Relaxed structures: amorphous In73Ge27 oxide

A learned potential made each cell by melting and quenching, and DFT then relaxed it at 0 K.

A cell of the glass, with its volume free (Ge10In28O62), relaxed in r2SCAN+rVV10:
100
Lattice="10.967 0 0 0 10.967 0 0 0 10.967" pbc="T T T"
O 6.527 3.402 0.003
O 0.643 0.268 0.111
In 5.239 10.871 0.28
O 8.627 0.82 0.372
Ge 10.319 1.562 0.472
O 9.895 3.345 0.679
In 1.801 4.572 0.656
O 3.31 0.504 0.802
O 0.688 8.22 0.839
In 4.957 4.434 0.901
Ge 8.029 7.511 1.101
O 8.776 9.134 1.175
In 1.956 9.887 1.199
O 9.256 6.242 1.257
O 1.801 2.791 1.886
O 6.406 10.581 1.949
O 3.323 5.191 2.074
O 4.9 2.536 2.247
O 6.72 7.484 2.237
O 3.55 8.71 2.231
O 10.147 1.281 2.282
O 0.506 5.25 2.277
O 6.392 4.689 2.37
In 9.554 3.942 2.598
In 10.843 7.206 2.551
In 8.086 0.606 2.799
In 3.244 1.406 2.785
O 7.9 2.664 2.852
O 1.616 10.864 3.013
In 5.459 9.068 3.059
Ge 6.226 3.065 3.305
In 3.235 6.851 3.266
In 1.816 4.04 3.618
O 9.437 8.205 3.678
O 8.851 5.401 3.923
In 6.717 5.979 3.898
O 1.395 7.841 3.921
In 0.249 1.201 4.092
O 6.37 1.396 4.329
O 10.797 3.305 4.261
O 4.105 10.743 4.274
O 5.002 7.285 4.387
O 9.301 0.17 4.519
O 2.528 2.319 4.584
In 2.225 9.707 4.658
O 5.891 4.1 4.761
O 2.532 5.521 4.818
O 6.471 9.585 4.806
Ge 9.12 7.6 5.255
Ge 5.57 0.117 5.366
In 9.641 4.491 5.617
O 7.526 6.93 5.621
O 1.187 0.238 5.738
In 1.496 6.788 6.026
O 10.319 6.526 6.09
Ge 8.889 10.698 6.154
O 8.314 3.11 6.255
In 5.736 8.038 6.303
In 6.268 3.002 6.443
O 2.389 8.577 6.385
O 4.844 1.447 6.53
In 2.68 1.492 6.52
O 9.285 8.954 6.47
O 7.253 0.221 6.578
O 4.895 9.95 6.939
O 10.763 3.74 7.229
O 9.903 0.551 7.316
O 1.997 5.586 7.727
O 4.407 7.296 7.924
In 9.211 2.447 8.047
O 6.971 8.272 7.98
O 2.354 2.884 8.087
O 5.514 4.209 8.101
Ge 1.131 4.141 8.249
In 3.235 9.203 8.21
In 6.076 0.189 8.304
O 2.363 0.284 8.408
O 7.149 2.087 8.457
In 8.875 7.941 8.52
In 3.821 5.446 8.899
In 0.315 10.875 8.903
O 8.313 4.393 8.956
O 1.308 8.88 9.128
Ge 6.7 3.619 9.309
O 9.56 9.696 9.442
O 10.379 6.824 9.463
O 10.458 1.8 9.581
In 5.73 7.788 9.648
O 4.948 1.21 9.665
In 2.992 1.752 9.922
O 0.548 4.322 9.885
O 6.876 10.1 10.032
O 4.328 9.284 10.053
Ge 0.928 7.52 10.159
O 3.386 3.765 10.428
In 9.563 5.041 10.434
O 5.14 5.965 10.411
O 2.219 6.394 10.405
O 7.687 7.327 10.358
Ge 8.481 10.168 10.739

A cell of the glass, with its volume free (Ge10In28O62), relaxed in r2SCAN+rVV10:
100
Lattice="10.8639 0 0 0 10.8639 0 0 0 10.8639" pbc="T T T"
Ge 8.449 0.69 0.137
O 10.044 1.788 0.164
O 4.334 0.058 0.372
O 1.849 1.779 0.555
O 7.425 2.094 0.56
O 6.933 5.021 0.611
O 4.364 3.27 0.731
In 4.946 5.424 0.722
O 9.81 4.331 0.933
In 5.738 9.296 1.068
O 0.882 10.203 1.111
O 1.761 4.361 1.187
In 5.487 1.664 1.457
O 8.969 10.736 1.632
In 0.283 2.676 1.752
In 10.751 6.016 1.821
In 8.033 3.759 1.906
In 2.694 10.787 1.861
O 9.123 7.421 2.08
O 6.215 7.558 2.283
In 10.314 9.294 2.294
O 3.901 5.841 2.37
O 6.373 10.802 2.426
O 4.03 9.193 2.451
O 3.99 1.272 2.901
O 0.811 7.782 2.943
O 9.483 2.526 3.144
O 6.644 2.659 3.114
Ge 7.702 7.017 3.075
In 2.456 4.609 3.224
In 8.151 0.846 3.373
O 7.563 5.282 3.387
O 1.502 2.659 3.491
O 0.358 5.005 3.565
In 4.333 7.434 3.552
O 2.128 0.172 3.972
O 9.803 10.22 4.134
In 5.059 10.444 4.065
Ge 3.029 1.796 4.446
O 3.818 3.517 4.398
In 5.906 4.084 4.447
O 2.51 6.482 4.629
O 7.754 7.921 4.578
Ge 1.029 7.488 4.678
In 10.71 3.299 4.818
O 7.058 0.009 4.955
O 5.239 5.947 5.107
O 4.861 8.664 5.147
In 0.598 0.138 5.324
O 10.371 6.956 5.372
O 4.394 1.003 5.491
O 1.436 8.93 5.611
In 8.648 9.525 5.771
O 9.818 1.692 5.865
O 1.772 1.934 5.875
In 6.308 7.475 6.101
O 6.758 3.283 6.231
O 8.45 5.313 6.331
In 3.511 5.967 6.427
In 6.256 1.256 6.488
O 0.232 4.448 6.627
Ge 10.078 5.905 6.782
O 10.382 10.296 7.017
O 3.433 4.096 7.163
O 7.921 0.214 7.298
O 7.768 8.306 7.267
Ge 7.84 4.088 7.502
O 2.024 6.864 7.55
Ge 9.53 1.073 7.604
In 1.723 2.987 7.667
O 4.966 6.913 7.695
In 1.402 8.905 7.727
O 10.391 7.191 7.959
O 8.603 2.636 8.219
O 5.536 1.616 8.389
O 0.145 1.781 8.471
O 6.493 4.746 8.494
In 4.801 3.564 8.603
O 5.26 9.51 8.616
O 2.193 10.65 8.577
O 9.027 5.08 8.81
In 7.496 9.634 8.829
Ge 4.614 7.93 9.085
In 4.068 0.366 9.19
O 3.142 2.382 9.278
O 9.201 0.107 9.441
O 1.208 4.1 9.503
In 1.968 6.129 9.512
O 0.278 9.105 9.506
Ge 10.156 7.708 9.636
In 10.034 3.492 9.742
In 7.458 6.106 9.841
O 3.039 7.966 9.799
O 3.668 4.978 9.967
O 8.477 7.917 10.027
In 0.643 0.305 10.067
O 5.694 7.365 10.416
O 0.253 6.661 10.693
O 7.024 10.383 10.659
Ge 2.678 3.327 10.806

A cell of the glass, with its volume free (Ge11In28O64), relaxed in r2SCAN+rVV10:
103
Lattice="11.008 0 0 0 11.008 0 0 0 11.008" pbc="T T T"
O 3.857 3.248 0.139
O 6.75 4.057 0.555
O 2.224 6.092 0.597
In 2.158 10.473 0.57
Ge 5.657 10.75 0.661
O 8.061 6.707 0.943
O 4.904 6.81 0.998
O 10.786 7.815 0.974
O 8.519 10.297 1.175
O 8.653 2.147 1.321
In 10.74 2.483 1.394
O 1.514 3.76 1.398
In 0.234 5.737 1.396
O 0.236 0.398 1.47
In 6.553 7.985 1.63
In 5.166 3.474 1.764
O 6.176 1.079 1.866
O 2.596 8.78 1.948
Ge 7.948 0.752 2.033
In 7.952 4.834 2.113
O 5.366 9.655 2.093
O 9.938 4.376 2.223
O 2.637 0.388 2.388
In 3.199 6.829 2.422
In 9.719 9.002 2.352
Ge 1.024 0.374 3.147
O 4.192 2.257 3.111
O 3.977 4.945 3.115
O 1.219 6.301 3.223
O 6.623 6.393 3.227
O 7.805 8.751 3.319
In 2.499 3.355 3.431
O 6.67 3.561 3.39
In 3.686 9.816 3.433
O 0.531 2.083 3.513
O 9.589 7.05 3.523
O 10.895 10.057 3.678
O 7.932 0.614 3.765
In 5.924 1.631 4.141
Ge 7.861 7.146 4.322
O 3.753 7.769 4.357
Ge 0.012 6.531 4.45
In 5.854 4.902 4.757
O 5.016 10.732 4.753
O 2.025 10.817 4.787
In 7.097 10.074 5.021
O 8.007 5.59 5.169
O 10.991 5.093 5.438
O 2.225 2.852 5.48
In 0.181 2.854 5.624
O 0.044 7.757 5.73
O 7.141 8.073 5.702
In 0.241 9.956 5.761
O 4.843 2.383 5.853
O 9.183 2.807 5.917
In 3.327 0.97 5.976
Ge 3.819 7.257 6.034
O 6.934 0.953 6.121
O 9.116 9.996 6.11
O 4.917 5.914 6.323
O 6.576 3.952 6.623
O 0.105 1.008 6.737
In 8.602 4.53 6.923
O 2.347 6.721 6.893
In 8.916 0.993 7.014
O 4.145 8.646 7.065
Ge 6.119 2.251 7.171
In 0.307 6.188 7.286
In 8.488 8.398 7.329
O 1.313 9.807 7.495
O 9.166 6.52 7.739
O 10.647 4.227 7.843
O 4.09 0.411 7.913
O 7.125 9.721 8.128
O 7.555 2.015 8.28
In 5.56 4.971 8.28
In 2.353 8.325 8.347
O 5.064 2.931 8.535
In 5.159 9.717 8.605
In 0.562 0.312 8.751
O 9.557 0.111 8.866
O 7.703 4.556 8.99
O 0.781 7.136 9.116
O 6.135 6.823 9.277
In 3.748 1.731 9.596
O 1.618 4.002 9.582
Ge 10.864 4.062 9.569
O 3.877 5.484 9.656
O 9.216 8.351 9.689
O 3.831 8.439 9.795
In 8.248 6.312 9.929
In 8.104 10.248 9.984
O 1.844 1.122 10.077
O 0.929 9.551 10.144
In 7.745 2.709 10.253
O 10.066 2.684 10.264
Ge 4.659 6.948 10.291
Ge 10.893 8.149 10.253
O 6.709 0.767 10.472
O 10.245 5.457 10.477
O 4.137 0.034 10.836
O 6.331 9.252 10.777
Ge 2.631 4.501 10.93

A cell of the glass, with its volume free (Ge10In28O62), relaxed in r2SCAN+rVV10:
100
Lattice="10.956 0 0 0 10.956 0 0 0 10.956" pbc="T T T"
O 9.12 5.966 0.039
In 0.657 10.125 0.105
O 2.482 2.876 0.165
O 4.449 7.647 0.218
Ge 5.689 8.915 0.228
O 9.637 9.185 0.257
O 5.124 2.164 0.381
O 6.392 5.099 0.409
O 10.577 1.154 0.457
O 2.378 0.245 0.578
In 7.055 1.578 0.66
O 5.234 10.384 1.04
O 0.396 6.65 1.099
In 2.425 7.344 1.149
Ge 10.447 5.127 1.189
O 7.105 8.294 1.172
In 0.955 2.24 1.605
In 7.615 6.225 1.706
Ge 8.695 9.206 1.773
O 1.316 9.05 2.029
O 7.754 10.76 1.98
In 4.225 2.699 2.116
O 0.565 4.143 2.293
O 9.094 4.896 2.341
O 8.018 2.231 2.447
In 2.697 10.576 2.607
O 9.087 7.74 2.665
O 2.533 1.838 2.893
O 2.942 6.152 2.921
O 9.931 10.234 2.893
Ge 9.071 0.886 3.07
In 5.889 10.218 3.137
O 10.598 1.845 3.421
O 5.28 3.876 3.382
O 4.079 9.277 3.383
O 5.314 1.248 3.496
O 6.532 6.46 3.47
In 10.859 8.351 3.667
In 10.065 4.123 4.021
In 4.677 5.633 4.228
In 6.835 2.602 4.251
O 0.076 6.096 4.299
Ge 1.818 6.28 4.323
O 7.308 9.247 4.347
O 2.345 0.039 4.743
O 8.268 0.896 4.659
Ge 6.839 7.633 4.746
O 1.784 8.015 4.653
O 8.178 3.962 4.979
In 1.039 1.699 5.154
In 4.125 1.261 5.296
O 5.098 7.575 5.287
O 2.86 5.562 5.507
In 3.321 9.16 5.519
O 9.941 8.596 5.557
O 0.124 3.507 5.732
O 2.796 2.647 5.897
O 4.954 10.443 5.865
In 9.001 10.389 5.882
O 5.34 4.968 6.223
O 7.612 6.904 6.164
O 5.809 2.207 6.268
O 10.908 0.409 6.459
In 7.38 4.707 6.703
In 9.73 7.141 7.003
In 3.361 4.248 7.107
O 1.677 9.258 7.132
In 5.312 6.867 7.292
O 7.732 10.236 7.44
In 10.803 3.975 7.724
O 4.196 8.588 7.682
O 9.121 5.171 7.806
In 5.68 10.091 7.769
Ge 0.959 10.738 7.812
Ge 5.765 2.409 8.033
O 0.498 6.54 8.172
O 7.273 3.239 8.31
O 3.63 6.055 8.336
O 2.295 0.721 8.442
In 2.296 7.697 8.378
O 1.767 3.959 8.513
O 10.307 2.188 8.608
O 4.421 3.33 8.726
O 6.435 5.939 8.736
O 5.332 0.883 8.837
O 9.083 7.872 8.794
O 10.764 10.309 9.089
In 8.538 9.743 9.313
O 6.397 9.182 9.603
In 7.874 4.783 9.775
In 3.538 1.334 10.024
O 8.207 0.667 10.105
Ge 9.556 1.854 10.098
In 10.563 7.275 10.104
Ge 1.849 4.263 10.236
In 4.829 5.703 10.152
O 1.57 8.287 10.269
O 0.119 4.294 10.604
O 8.539 3.09 10.852
O 2.848 5.538 10.897
